Relaxed surfaces of AlZnCu2Pt4 (P4/mmm)

Miller indices refer to the conventional cell with roughly a = 3.9 Å, c = 7.1 Å. A slab's termination, or an adsorbate's site, needn't be the most stable one. Unless it was free, the lattice is the bulk crystal's, which may come from another functional.

A (112) slab with H added as an adsorbate (Al4Cu8HPt16Zn4), relaxed in r2SCAN with the first 16 atoms held:
33
Lattice="5.6208 0 0 0 8.9564 0 0 0 20.8257" pbc="T T F"
Cu 0 7.381 5.746
Zn 0 2.858 5.755
Cu 2.81 2.885 5.823
Al 2.81 7.359 5.869
Pt 1.415 0.619 5.997
Pt 4.206 0.619 5.997
Pt 1.389 5.171 6.006
Pt 4.232 5.171 6.006
Pt 1.407 3.154 8.031
Pt 4.214 3.154 8.031
Pt 1.39 7.571 8.005
Pt 4.231 7.571 8.005
Al 0 5.383 8.136
Cu 0 0.915 8.16
Zn 2.81 0.896 8.152
Cu 2.81 5.377 8.157
Cu 0 3.7 10.185
Al 2.81 3.705 10.209
Zn 0 8.189 10.166
Cu 2.81 8.158 10.162
Pt 1.423 1.513 10.31
Pt 4.198 1.513 10.31
Pt 1.404 5.921 10.292
Pt 4.217 5.921 10.292
Pt 1.401 8.48 12.313
Pt 4.219 8.48 12.313
Pt 1.393 3.93 12.374
Pt 4.228 3.93 12.374
Al 0 1.715 12.451
Cu 0 6.234 12.486
Zn 2.81 6.257 12.546
Cu 2.81 1.707 12.59
H 2.81 3.475 13.368

A (112) slab with H added as an adsorbate (Al4Cu8HPt16Zn4), relaxed in r2SCAN with the first 16 atoms held:
33
Lattice="5.6208 0 0 0 8.9564 0 0 0 20.8257" pbc="T T F"
Cu 0 7.381 5.746
Zn 0 2.858 5.755
Cu 2.81 2.885 5.823
Al 2.81 7.359 5.869
Pt 1.415 0.619 5.997
Pt 4.206 0.619 5.997
Pt 1.389 5.171 6.006
Pt 4.232 5.171 6.006
Pt 1.407 3.154 8.031
Pt 4.214 3.154 8.031
Pt 1.39 7.571 8.005
Pt 4.231 7.571 8.005
Al 0 5.383 8.136
Cu 0 0.915 8.16
Zn 2.81 0.896 8.152
Cu 2.81 5.377 8.157
Cu 0 3.695 10.166
Al 2.812 3.702 10.181
Zn 0 8.191 10.197
Cu 2.811 8.162 10.187
Pt 1.423 1.505 10.314
Pt 4.199 1.504 10.314
Pt 1.402 5.927 10.284
Pt 4.22 5.927 10.284
Pt 1.419 3.929 12.304
Pt 4.204 3.929 12.305
Al 0.001 1.762 12.43
Pt 1.416 8.482 12.385
Pt 4.207 8.482 12.386
Cu 0.002 6.184 12.511
Cu 2.811 1.735 12.555
Zn 2.811 6.222 12.57
H 0.001 7.894 13.318

A (112) slab with OH added as an adsorbate (Al4Cu8HOPt16Zn4), relaxed in r2SCAN with the first 16 atoms held:
34
Lattice="5.6208 0 0 0 8.9564 0 0 0 20.8257" pbc="T T F"
Cu 0 7.381 5.746
Zn 0 2.858 5.755
Cu 2.81 2.885 5.823
Al 2.81 7.359 5.869
Pt 1.415 0.619 5.997
Pt 4.206 0.619 5.997
Pt 1.389 5.171 6.006
Pt 4.232 5.171 6.006
Pt 1.407 3.154 8.031
Pt 4.214 3.154 8.031
Pt 1.39 7.571 8.005
Pt 4.231 7.571 8.005
Al 0 5.383 8.136
Cu 0 0.915 8.16
Zn 2.81 0.896 8.152
Cu 2.81 5.377 8.157
Cu 5.612 3.708 10.147
Cu 2.802 8.189 10.136
Al 2.806 3.699 10.167
Zn 5.612 8.206 10.153
Pt 1.393 5.947 10.279
Pt 4.196 5.924 10.29
Pt 1.428 1.532 10.352
Pt 4.221 1.537 10.386
Pt 1.392 3.929 12.272
Pt 4.182 4.087 12.282
Pt 1.385 8.45 12.315
Pt 4.198 8.4 12.273
Al 0.04 1.655 12.55
Cu 0.036 6.233 12.499
Cu 2.739 1.696 12.621
Zn 2.755 6.239 12.594
O 4.469 2.236 13.805
H 4.634 2.571 14.691

A (112) slab with OH added as an adsorbate (Al4Cu8HOPt16Zn4), relaxed in r2SCAN with the first 16 atoms held:
34
Lattice="5.6208 0 0 0 8.9564 0 0 0 20.8257" pbc="T T F"
Cu 0 7.381 5.746
Zn 0 2.858 5.755
Cu 2.81 2.885 5.823
Al 2.81 7.359 5.869
Pt 1.415 0.619 5.997
Pt 4.206 0.619 5.997
Pt 1.389 5.171 6.006
Pt 4.232 5.171 6.006
Pt 1.407 3.154 8.031
Pt 4.214 3.154 8.031
Pt 1.39 7.571 8.005
Pt 4.231 7.571 8.005
Al 0 5.383 8.136
Cu 0 0.915 8.16
Zn 2.81 0.896 8.152
Cu 2.81 5.377 8.157
Cu 2.811 8.188 10.141
Cu 0.009 3.712 10.151
Al 2.8 3.697 10.179
Zn 0.013 8.195 10.161
Pt 4.22 1.527 10.329
Pt 1.432 5.913 10.302
Pt 4.231 5.952 10.279
Pt 1.402 1.534 10.363
Pt 4.185 3.943 12.255
Pt 1.401 4.055 12.315
Pt 1.419 8.427 12.297
Pt 4.22 8.44 12.315
Cu 2.874 1.698 12.511
Cu 5.585 6.235 12.498
Al 5.595 1.61 12.573
Zn 2.838 6.229 12.603
O 0.725 2.475 13.951
H 1.333 2.081 14.586
